Relaxed point defects in CuGaSnS4 (P4122)

Each is one defect in a periodic cell, named by the atoms that it adds and removes. Nearby atoms may have rearranged, and its site needn't be the most stable one. Unless it was free, the lattice is the bulk crystal's, which may come from another functional.

Ga in place of one S atom (Cu8Ga9S31Sn8, charge -2, atomic moments summing to 0.7 μB), relaxed in r2SCAN+rVV10:
56
Lattice="-7.2308 -7.2308 0 7.2308 -7.2308 0 0 -7.2308 10.2107" pbc="T T T"
Ga 0.049 -12.744 0.007
S -1.747 -10.962 0.003
S 1.681 -10.87 0.013
S -1.61 -7.246 0.045
Sn 3.629 -5.494 0.004
S 1.793 -3.709 -0.001
S 5.486 -7.193 0.095
Sn -3.566 -5.478 0.106
Cu -5.517 -9.078 1.322
Cu 1.774 -8.975 1.288
S 0.187 -5.483 2.413
S -0.046 -12.715 2.481
S -3.579 -9.007 2.532
Ga -1.459 -7.173 2.465
Sn -1.764 -3.717 2.537
Ga -1.748 -14.491 2.563
S -3.495 -12.709 2.575
Sn -1.781 -10.837 2.566
S 3.659 -8.892 2.574
S -0.085 -16.251 2.702
S -0.012 -9.003 2.692
Ga -3.606 -5.671 2.782
Cu 1.907 -5.435 3.912
Cu 1.632 -12.687 3.987
S -1.74 -14.459 5.044
S -5.455 -10.759 5.148
S -1.746 -10.738 5.13
S 1.75 -10.737 5.116
Sn 3.65 -8.958 5.104
Sn -3.598 -8.946 5.071
S -1.713 -7.228 5.052
Ga -0.04 -16.233 5.157
Ga 0.001 -8.944 5.155
S 1.698 -14.528 5.261
S 5.5 -10.698 5.251
S 1.767 -7.25 5.257
Cu -1.83 -12.633 6.449
Cu 5.434 -12.648 6.453
S 0.048 -16.205 7.597
S 0.043 -8.969 7.555
Sn 1.771 -18.069 7.715
S -3.698 -16.203 7.687
S 3.551 -16.202 7.65
Ga 1.75 -14.481 7.688
S -3.706 -12.721 7.745
S 0.058 -12.705 7.726
S 3.521 -12.716 7.652
Sn 1.767 -10.834 7.669
Ga 1.743 -7.235 7.723
S -7.184 -12.706 7.771
Cu -1.767 -16.325 8.933
Cu -1.762 -8.994 8.892
S -5.563 -14.504 10.101
S 1.777 -14.415 10.103
S -1.632 -10.898 10.119
Ga 0.005 -12.675 10.168

Ga in place of one Cu atom (Cu7Ga9S32Sn8, charge +2), loosely relaxed in r2SCAN+rVV10:
56
Lattice="-7.2308 -7.2308 0 7.2308 -7.2308 0 0 -7.2308 10.2107" pbc="T T T"
S -1.726 -10.953 0
Ga -0.009 -5.502 0.026
Sn 3.623 -5.49 0.024
S -1.767 -3.718 0.003
S -1.76 -7.202 0.107
S 5.505 -7.195 0.105
S 1.75 -3.714 0.058
Cu 1.812 -9.081 1.279
Cu -5.419 -9.008 1.28
S -0.01 -12.717 2.448
Sn -1.765 -10.813 2.546
Ga -1.695 -7.278 2.55
Ga 5.464 -7.282 2.549
S -0.051 -5.488 2.478
Sn -1.706 -3.582 2.547
S -3.484 -12.718 2.58
S -3.522 -8.961 2.551
S 3.707 -9.002 2.551
S -3.533 -5.481 2.551
S -0.016 -16.189 2.65
S -0.012 -8.996 2.653
Ga 1.8 -12.66 3.82
Cu 1.814 -5.421 3.815
S -1.722 -14.479 5.005
S -1.763 -7.247 5.005
Ga -0.039 -16.223 5.103
S -1.723 -10.752 5.106
S 1.758 -10.774 5.106
S 5.469 -10.753 5.108
S -5.485 -10.719 5.074
Sn -3.581 -9 5.112
Ga -0.043 -8.924 5.104
Sn 3.654 -8.94 5.113
S 1.753 -14.468 5.204
S 1.744 -7.286 5.178
Cu -1.779 -12.647 6.39
Cu 5.384 -12.648 6.39
S 0.039 -16.185 7.546
S 0.033 -8.996 7.546
Sn 1.74 -18.068 7.629
S -3.714 -12.711 7.6
Ga 1.729 -7.24 7.629
S 3.514 -16.189 7.656
S 3.507 -12.716 7.679
Sn 1.738 -10.854 7.744
S 3.517 -9 7.657
S 0.027 -5.483 7.698
Ga 1.729 -14.453 7.765
S 0.03 -12.716 7.781
Cu -1.804 -16.274 8.923
Cu -1.806 -9.041 8.924
Ga 0.01 -19.965 10.103
S -5.484 -14.431 10.086
Sn -3.619 -12.725 10.126
S 1.749 -18.19 10.19
S 1.747 -14.435 10.17

Sn in place of one S atom (Cu8Ga8S31Sn9, charge -2), loosely relaxed in r2SCAN+rVV10:
56
Lattice="-7.2308 -7.2308 0 7.2308 -7.2308 0 0 -7.2308 10.2107" pbc="T T T"
Ga 0.057 -12.74 -0.001
Sn -3.545 -5.505 0.025
S 5.492 -7.185 0.077
Cu -5.567 -9.098 1.267
Cu 1.754 -8.993 1.257
Ga -1.387 -7.123 2.314
S 0.23 -5.425 2.342
S -0.068 -12.701 2.461
Sn -1.807 -10.815 2.534
S -3.676 -9.104 2.547
S 3.647 -8.878 2.535
Sn -1.743 -3.662 2.484
Ga -1.766 -14.458 2.552
S -3.498 -12.71 2.553
S -0.095 -16.218 2.678
S -0.033 -8.974 2.663
Sn -3.533 -5.796 2.792
Cu 1.912 -5.428 3.894
Cu 1.548 -12.673 4.01
S -1.758 -14.468 5.024
S -5.469 -10.766 5.134
S -1.757 -10.74 5.101
S 1.71 -10.712 5.079
Sn -3.614 -8.957 5.076
Sn 3.634 -8.972 5.062
S -1.745 -7.255 5.139
Ga -0.053 -16.241 5.163
S 5.498 -10.708 5.222
Ga -0.039 -8.915 5.153
S 1.753 -7.249 5.224
S 1.669 -14.536 5.265
Cu -1.832 -12.633 6.408
Cu 5.436 -12.633 6.484
S 0.036 -16.226 7.586
S 3.536 -16.214 7.65
S 3.51 -12.713 7.633
Sn 1.765 -10.833 7.617
S 0.039 -8.979 7.554
S 3.526 -8.977 7.637
Sn 1.754 -18.071 7.687
Ga 1.737 -14.492 7.675
S -3.709 -12.722 7.695
S 0.058 -12.696 7.68
Ga 1.728 -7.244 7.681
S -7.183 -12.709 7.768
Cu -1.801 -16.36 8.872
Cu -1.78 -8.976 8.883
S -5.548 -14.513 10.069
S -1.576 -14.465 10.122
S 1.783 -14.42 10.079
Ga 0.033 -12.662 10.107
S -1.645 -10.893 10.087
S -1.755 -18.182 10.192
S 1.695 -18.117 10.197
Sn 3.634 -12.721 10.19
S 1.791 -10.933 10.151

Sn in place of one S atom (Cu8Ga8S31Sn9, charge -1, atomic moments summing to 0.7 μB), loosely relaxed in r2SCAN+rVV10:
56
Lattice="-7.2308 -7.2308 0 7.2308 -7.2308 0 0 -7.2308 10.2107" pbc="T T T"
Sn -3.58 -5.506 0.018
S 5.485 -7.193 0.077
Cu 1.802 -9.001 1.244
Cu -5.51 -9.073 1.28
Ga -1.345 -7.198 2.364
S 0.209 -5.456 2.372
Ga -1.757 -14.477 2.542
S -3.51 -12.702 2.549
S -0.077 -12.714 2.454
Sn -1.791 -10.833 2.531
S -3.59 -8.963 2.51
S 3.678 -8.926 2.537
Sn -1.716 -3.694 2.522
S -0.073 -16.237 2.676
S 0.019 -9.028 2.661
Sn -3.628 -5.73 2.801
Cu 1.906 -5.428 3.897
Cu 1.466 -12.673 4.065
S -1.755 -14.459 5.014
S -1.735 -7.22 5.014
S -5.463 -10.753 5.114
S -1.764 -10.728 5.093
S 1.724 -10.716 5.101
Sn 3.642 -8.956 5.072
Sn -3.615 -8.949 5.069
Ga -0.017 -8.94 5.142
Ga -0.05 -16.226 5.157
S 5.499 -10.699 5.211
S 1.752 -7.255 5.216
S 1.666 -14.538 5.277
Cu -1.828 -12.624 6.403
Cu 5.424 -12.646 6.422
S 0.022 -8.973 7.542
S 0.031 -16.222 7.59
S 3.542 -16.21 7.64
S 3.511 -12.716 7.63
Sn 1.765 -10.828 7.637
S 3.525 -8.968 7.647
Sn 1.752 -18.07 7.675
Ga 1.736 -14.492 7.685
S -7.194 -12.705 7.741
S -3.713 -12.722 7.685
S 0.053 -12.695 7.694
Ga 1.715 -7.239 7.671
Cu -1.8 -16.34 8.9
Cu -1.782 -9.002 8.898
S -5.565 -14.503 10.055
S 1.773 -14.416 10.087
Ga 0.02 -12.659 10.114
S -1.667 -10.912 10.125
Ga 0.035 -19.972 10.182
S -1.757 -18.184 10.192
S 1.698 -18.126 10.188
S -1.606 -14.467 10.197
Sn 3.63 -12.726 10.187
S 1.792 -10.931 10.172

Sn in place of one Cu atom (Cu7Ga8S32Sn9, charge +3), loosely relaxed in r2SCAN+rVV10:
56
Lattice="-7.2308 -7.2308 0 7.2308 -7.2308 0 0 -7.2308 10.2107" pbc="T T T"
Ga -0.013 -5.505 0.031
Sn 3.623 -5.494 0.027
S -1.754 -7.207 0.101
S 5.495 -7.202 0.094
S 1.751 -3.714 0.096
Cu 1.812 -9.103 1.276
Cu -5.42 -8.986 1.276
S -0.088 -12.722 2.377
Sn -1.814 -10.782 2.525
Ga -1.652 -7.304 2.538
Ga 5.415 -7.309 2.533
S -3.453 -5.487 2.497
S -0.044 -5.49 2.481
Sn -1.66 -3.554 2.533
S -3.492 -12.719 2.582
S 3.699 -9.022 2.559
S -3.534 -8.936 2.562
S -0.007 -16.162 2.657
S -0.005 -9.017 2.658
Sn 1.796 -12.658 3.807
Cu 1.815 -5.42 3.813
S -1.696 -14.471 4.998
S -1.782 -7.24 5.001
Ga -0.062 -16.268 5.12
S -1.698 -10.762 5.095
S 5.451 -10.758 5.102
S -5.485 -10.723 5.071
Sn -3.552 -9.045 5.133
Ga -0.066 -8.883 5.118
Sn 3.681 -8.897 5.131
S 1.756 -10.706 5.165
S 1.744 -7.28 5.174
S 1.755 -14.526 5.271
Cu -1.757 -12.647 6.392
Cu 5.365 -12.647 6.394
Sn 1.74 -18.067 7.627
S 0.038 -16.19 7.556
S -3.712 -12.709 7.564
S 0.03 -8.989 7.553
Ga 1.729 -7.241 7.621
S 3.516 -16.192 7.668
S 3.494 -12.712 7.688
S 3.519 -8.992 7.665
S 0.025 -5.482 7.669
Ga 1.725 -14.461 7.829
S 0.039 -12.712 7.793
Sn 1.737 -10.839 7.814
Cu -1.804 -16.275 8.922
Cu -1.805 -9.045 8.923
Ga -0.003 -19.972 10.038
S -5.482 -14.421 10.074
Sn -3.603 -12.727 10.06
S -1.735 -18.182 10.199
S 1.75 -18.205 10.184
S 1.746 -14.439 10.199
S -1.758 -10.948 10.208

Sn in place of one Cu atom (Cu7Ga8S32Sn9, charge +1), relaxed in r2SCAN+rVV10:
56
Lattice="-7.2308 -7.2308 0 7.2308 -7.2308 0 0 -7.2308 10.2107" pbc="T T T"
S -1.741 -7.226 0.023
S 1.728 -3.71 0.02
Ga 0.007 -12.742 0.062
S 5.464 -7.207 0.091
Sn 3.601 -5.495 0.056
Cu 1.794 -9.062 1.268
Cu -5.429 -9.028 1.271
Ga -1.738 -7.255 2.443
S -3.509 -5.481 2.369
S -0.057 -5.484 2.429
Sn -1.731 -3.582 2.435
Ga -1.688 -14.417 2.537
S 0.001 -12.71 2.464
Sn -1.709 -10.872 2.532
S -3.52 -8.99 2.537
S 3.704 -8.979 2.531
S -0.031 -16.21 2.631
S -3.524 -12.711 2.578
S -0.043 -8.957 2.628
Cu 1.788 -5.418 3.783
Sn 3.182 -12.639 4.832
S -1.754 -14.488 5
S -1.824 -7.251 4.997
Ga -0.104 -16.288 5.091
S -5.554 -10.789 5.081
S -1.75 -10.755 5.102
S 5.413 -10.76 5.072
S 1.641 -10.634 5.102
Sn -3.66 -9.097 5.083
Ga -0.081 -8.881 5.094
Sn 3.558 -8.869 5.076
S 1.655 -14.611 5.205
S 1.676 -7.214 5.179
Cu -1.8 -12.654 6.365
Cu 5.493 -12.654 6.471
S -0.039 -16.225 7.547
S 3.486 -16.217 7.64
S -3.745 -12.704 7.551
S -0.039 -8.951 7.55
S 3.487 -8.97 7.636
Sn 1.689 -18.065 7.658
Ga 1.676 -14.516 7.691
S 0.032 -12.713 7.73
S 3.485 -12.694 7.667
Sn 1.678 -10.784 7.71
Ga 1.679 -7.235 7.652
S 0.028 -19.948 7.798
Cu -1.845 -16.311 8.917
Cu -1.845 -9.014 8.922
Sn -3.598 -12.735 10.031
S -5.48 -14.444 10.088
S 1.731 -14.449 10.113
S -1.742 -10.938 10.123
S -1.772 -18.182 10.196
S 1.759 -18.179 10.193
Ga -0.004 -12.744 10.19

Sn in place of one Ga atom (Cu16Ga15S64Sn17, charge +1), relaxed in r2SCAN+rVV10:
112
Lattice="7.2308 7.2308 -10.2107 7.2308 -7.2308 -10.2107 -7.2308 7.2308 -10.2107" pbc="T T T"
S 7.195 5.492 -27.984
Ga 5.46 7.198 -28.028
S 5.481 7.201 -25.605
S 5.479 3.717 -25.519
S 8.984 3.715 -25.533
Ga 7.236 5.495 -25.522
S 7.263 5.488 -23.068
Sn 8.966 3.618 -22.983
S 3.53 5.495 -22.964
S 3.514 8.979 -22.979
S 7.261 1.744 -22.878
Cu 5.43 5.424 -21.691
S 1.746 7.262 -20.518
Sn 3.681 1.735 -20.428
Ga 7.231 1.728 -20.42
Sn 10.783 1.736 -20.411
S 5.495 3.524 -20.424
S 8.969 3.524 -20.416
S 1.818 3.566 -20.433
Ga 0.001 8.961 -20.42
Sn 3.621 8.967 -20.416
S 1.751 10.74 -20.418
S 5.501 0.012 -20.326
S 12.644 -0.03 -20.31
S 5.486 7.258 -20.323
Cu 1.809 5.446 -19.132
Cu 9.033 5.425 -19.15
Cu 1.81 12.623 -19.128
S 7.201 1.745 -17.962
S -0.023 8.975 -17.961
S 3.719 -1.75 -17.875
S 10.937 -1.76 -17.87
Ga 5.503 -0.003 -17.861
S -0.051 1.744 -17.869
S 3.718 1.747 -17.87
S 10.944 1.743 -17.854
Sn 5.497 3.618 -17.858
S 3.719 5.482 -17.876
Ga -1.728 7.239 -17.866
Ga 5.499 7.235 -17.87
S 3.716 8.98 -17.858
Sn -1.734 10.835 -17.865
S 7.2 -1.746 -17.773
Sn -1.777 3.642 -17.821
S -0.035 5.48 -17.773
S 7.2 5.489 -17.774
Cu 1.839 1.811 -16.567
Cu 9.036 1.81 -16.582
Cu 1.814 9.043 -16.586
S 5.482 -0.023 -15.409
S -1.746 7.204 -15.411
S 5.484 7.203 -15.413
S 5.478 -3.512 -15.311
S 8.984 -3.514 -15.344
Sn 3.617 -1.737 -15.316
Ga 7.226 -1.723 -15.321
Sn 10.845 -1.737 -15.314
S -1.753 3.716 -15.288
S 1.753 3.721 -15.319
S 5.477 3.714 -15.308
S 8.983 3.718 -15.321
Sn -3.613 5.494 -15.316
Ga 0.006 5.508 -15.31
Sn 3.616 5.495 -15.315
Ga 7.226 5.495 -15.321
S 1.749 -0.029 -15.217
S 8.978 -0.028 -15.219
S 1.751 7.207 -15.221
Cu 5.393 9.044 -14.061
Cu -1.812 1.811 -14.032
Cu 5.418 1.813 -14.043
Cu -1.805 9.043 -14.046
S 7.266 -1.751 -12.858
S 0.032 5.485 -12.857
S 7.268 5.491 -12.858
Sn 9.009 -3.587 -12.811
S 3.513 -1.748 -12.756
Ga 1.732 0.005 -12.76
Ga 8.96 0.008 -12.764
S 3.516 1.75 -12.771
Sn 1.74 3.612 -12.761
Sn 8.966 3.604 -12.766
S -3.705 5.471 -12.76
S 3.513 5.482 -12.757
Ga 1.729 7.228 -12.77
S -3.713 8.975 -12.774
S 3.515 8.979 -12.758
S 0.028 1.745 -12.666
S 7.254 1.743 -12.669
Cu 5.422 -1.784 -11.5
Cu -1.804 5.41 -11.487
Cu 5.422 5.39 -11.503
S 1.745 0.028 -10.306
S -5.413 7.202 -10.32
S 1.731 7.243 -10.304
Sn 7.23 -5.494 -10.208
S 5.413 -3.663 -10.199
Ga 0 1.731 -10.209
Sn 3.611 1.737 -10.213
S -1.75 3.515 -10.214
S 1.751 3.515 -10.205
S 5.482 3.51 -10.213
S 5.485 0.031 -10.111
Cu 1.806 5.411 -8.933
S -0.028 1.746 -7.752
S 3.702 -1.737 -7.667
Sn -1.739 3.611 -7.657
S 3.719 1.747 -7.65
Cu 1.813 1.809 -6.387
S 1.751 -0.031 -5.026
Ga 1.772 -0.034 -2.602
S 0.052 1.744 -2.547

One Cu vacancy (Cu15Ga16S64Sn16, charge -1), relaxed in r2SCAN+rVV10:
111
Lattice="7.2308 7.2308 -10.2107 7.2308 -7.2308 -10.2107 -7.2308 7.2308 -10.2107" pbc="T T T"
Ga 5.538 7.272 -28.09
S 7.208 5.489 -27.987
S 5.486 7.21 -25.622
S 5.491 3.725 -25.52
S 8.983 3.718 -25.533
Sn 3.625 5.494 -25.53
Ga 7.273 5.546 -25.519
S 7.247 5.478 -23.057
Sn 8.969 3.62 -22.978
S 3.515 5.482 -22.965
S 3.516 8.981 -22.98
S 7.259 1.748 -22.884
Cu 5.412 5.419 -21.684
S 1.747 7.261 -20.517
Ga -0.011 1.72 -20.372
Sn 3.62 1.735 -20.378
Ga 7.233 1.732 -20.423
Sn 10.85 1.738 -20.421
S 1.753 3.514 -20.411
S 5.483 3.517 -20.428
S 8.986 3.518 -20.418
Sn 3.618 8.971 -20.418
S 1.752 10.747 -20.417
S 5.49 0.024 -20.336
S 12.705 0.014 -20.34
S 5.484 7.259 -20.325
Cu 1.814 5.423 -19.155
S -0.014 1.743 -17.962
S 7.226 1.752 -17.962
S -0.029 8.979 -17.962
S 3.716 -1.744 -17.875
S 10.954 -1.738 -17.878
Ga 5.483 0.046 -17.874
S 3.728 1.746 -17.85
S 10.943 1.751 -17.861
Sn -1.705 3.585 -17.873
Sn 5.475 3.586 -17.867
S 3.719 5.483 -17.88
Ga -1.73 7.224 -17.866
Ga 5.499 7.223 -17.863
S 3.717 8.983 -17.859
Sn -1.738 10.856 -17.864
S 7.197 -1.731 -17.776
S -0.026 5.489 -17.78
S 7.196 5.475 -17.778
Cu 9.053 1.81 -16.578
Cu 1.811 9.052 -16.59
S 5.49 -0.024 -15.407
S -1.732 7.196 -15.41
S 5.473 7.194 -15.409
S 5.466 -3.501 -15.306
S 8.982 -3.514 -15.317
Sn 3.584 -1.698 -15.313
Ga 7.224 -1.73 -15.318
S -1.746 3.716 -15.313
S 1.748 3.716 -15.327
S 5.484 3.718 -15.308
S 8.985 3.715 -15.321
Sn -3.605 5.493 -15.324
Ga 0.047 5.479 -15.313
Sn 3.585 5.469 -15.318
Ga 7.224 5.5 -15.321
S 1.745 -0.001 -15.219
S 8.98 -0.028 -15.218
S 1.754 7.221 -15.221
Cu -1.818 9.044 -14.053
Cu -1.814 1.815 -14.047
Cu 5.423 1.815 -14.045
S 7.261 -1.747 -12.854
S 7.26 5.485 -12.857
Sn 8.971 -3.624 -12.754
S 3.52 -1.75 -12.752
Ga 1.722 -0.008 -12.812
Ga 8.963 -0.003 -12.764
S 3.516 1.752 -12.774
Sn 1.735 3.618 -12.806
Sn 8.972 3.618 -12.765
S -3.714 5.482 -12.757
S 0.025 5.491 -12.849
S 3.516 5.483 -12.755
Ga 1.733 7.233 -12.764
S -3.711 8.979 -12.753
S 3.518 8.984 -12.773
S 7.257 -5.488 -12.657
S 0.022 1.747 -12.668
S 7.262 1.745 -12.669
Cu 5.422 -1.809 -11.48
Cu -1.813 5.416 -11.48
Cu 5.419 5.41 -11.487
S 1.745 0.026 -10.32
S -5.482 7.255 -10.306
S 1.749 7.259 -10.305
S 5.477 -3.71 -10.222
Ga 0.006 1.732 -10.216
Sn 3.607 1.74 -10.22
Ga 7.228 1.732 -10.209
S -1.751 3.518 -10.213
S 1.75 3.52 -10.223
S 5.481 3.514 -10.216
S 5.483 0.029 -10.116
Cu 1.814 -1.804 -8.939
Cu -5.416 5.418 -8.942
Cu 1.812 5.415 -8.939
S -0.03 1.747 -7.752
S 3.728 -1.762 -7.67
S 3.716 1.75 -7.654
Sn -1.739 3.626 -7.649
Cu 1.812 1.811 -6.373
S 1.748 -0.029 -5.009
Cu -1.804 1.814 -3.843
Ga 1.733 0.007 -2.546

Ga in place of one Sn atom (Cu16Ga17S64Sn15, charge -1), relaxed in r2SCAN+rVV10:
112
Lattice="7.2308 7.2308 -10.2107 7.2308 -7.2308 -10.2107 -7.2308 7.2308 -10.2107" pbc="T T T"
Ga 5.501 7.234 -28.086
S 7.204 5.487 -27.991
S 5.482 7.2 -25.625
S 5.479 3.711 -25.521
S 8.985 3.716 -25.532
Ga 7.233 5.501 -25.527
Cu 5.419 9.041 -24.257
S 7.258 5.486 -23.065
Sn 8.969 3.616 -22.97
S 3.526 5.493 -22.966
S 3.512 8.981 -22.984
Sn 1.778 3.592 -22.927
Cu 5.425 5.396 -21.676
S 1.819 0.077 -20.504
S 1.746 7.256 -20.517
Ga 0.072 1.729 -20.415
Ga 3.615 1.729 -20.421
Ga 7.159 1.729 -20.429
Sn 10.847 1.739 -20.422
S 1.817 3.468 -20.401
S 5.416 3.469 -20.443
S 8.973 3.513 -20.421
Sn 3.616 8.968 -20.422
S 1.749 10.75 -20.418
S 12.726 0.036 -20.324
S 5.412 0.077 -20.34
S 5.485 7.255 -20.327
Cu 1.807 5.398 -19.169
Cu 9.032 5.416 -19.15
S 7.199 1.75 -17.963
S -0.029 8.975 -17.961
S 3.703 -1.758 -17.878
S 10.942 -1.75 -17.881
Ga 5.459 0.031 -17.918
S -0.029 1.747 -17.95
S 3.694 1.748 -17.942
S 10.944 1.749 -17.859
Sn -1.738 3.616 -17.874
Sn 5.453 3.592 -17.917
S 3.705 5.492 -17.879
Ga -1.734 7.227 -17.867
Ga 5.504 7.224 -17.869
S 3.72 8.98 -17.86
Sn -1.741 10.849 -17.866
S 7.193 -1.732 -17.782
S -0.027 5.487 -17.781
S 7.189 5.475 -17.778
Cu 1.836 1.811 -16.599
Cu 9.035 1.811 -16.591
Cu 1.813 9.04 -16.587
S 5.479 -0.023 -15.423
S -1.749 7.207 -15.411
S 5.487 7.204 -15.41
S 5.477 -3.518 -15.311
S 8.983 -3.516 -15.305
Sn 3.62 -1.731 -15.32
Ga 7.227 -1.73 -15.317
Sn 10.84 -1.746 -15.314
S -1.755 3.716 -15.312
S 1.751 3.712 -15.323
S 5.479 3.714 -15.329
S 8.985 3.713 -15.322
Ga -0.002 5.501 -15.319
Sn 3.623 5.485 -15.32
Ga 7.235 5.501 -15.317
S 1.75 -0.024 -15.223
S 8.977 -0.028 -15.223
S 1.75 7.199 -15.219
Cu 5.418 1.815 -14.054
Cu -1.835 9.043 -14.034
S 7.274 -1.757 -12.856
S 0.028 5.486 -12.854
S 7.269 5.497 -12.852
S 3.522 -1.749 -12.756
Ga 1.734 -0.004 -12.766
Ga 8.959 -0.007 -12.764
S 3.517 1.748 -12.772
Sn 1.742 3.619 -12.767
Sn 8.967 3.625 -12.764
S -3.703 5.474 -12.756
S 3.52 5.482 -12.754
Ga 1.73 7.234 -12.758
S 3.519 8.982 -12.773
S 7.263 -5.482 -12.67
S 0.03 1.743 -12.672
S 7.258 1.746 -12.673
S -3.694 8.979 -12.691
S 0.029 8.977 -12.683
Cu 5.43 -1.817 -11.484
Cu -1.806 5.441 -11.462
Cu 5.428 5.425 -11.478
S 1.746 0.026 -10.307
S 1.735 7.268 -10.309
S 5.49 -3.718 -10.213
Ga -0.002 1.73 -10.209
Sn 3.616 1.735 -10.211
Ga 7.233 1.73 -10.213
S -1.747 3.519 -10.216
S 1.754 3.516 -10.209
S 5.479 3.517 -10.214
S 5.485 0.025 -10.116
Cu -5.424 5.442 -8.962
Cu 1.804 5.426 -8.945
S 3.71 -1.749 -7.668
S -0.026 1.747 -7.749
S 3.714 1.747 -7.65
Sn -1.735 3.626 -7.659
Cu 1.814 1.813 -6.368
Sn 3.612 -1.731 -5.104
S 1.753 -0.024 -5
Cu -1.804 1.812 -3.831
Ga 1.772 0.031 -2.505
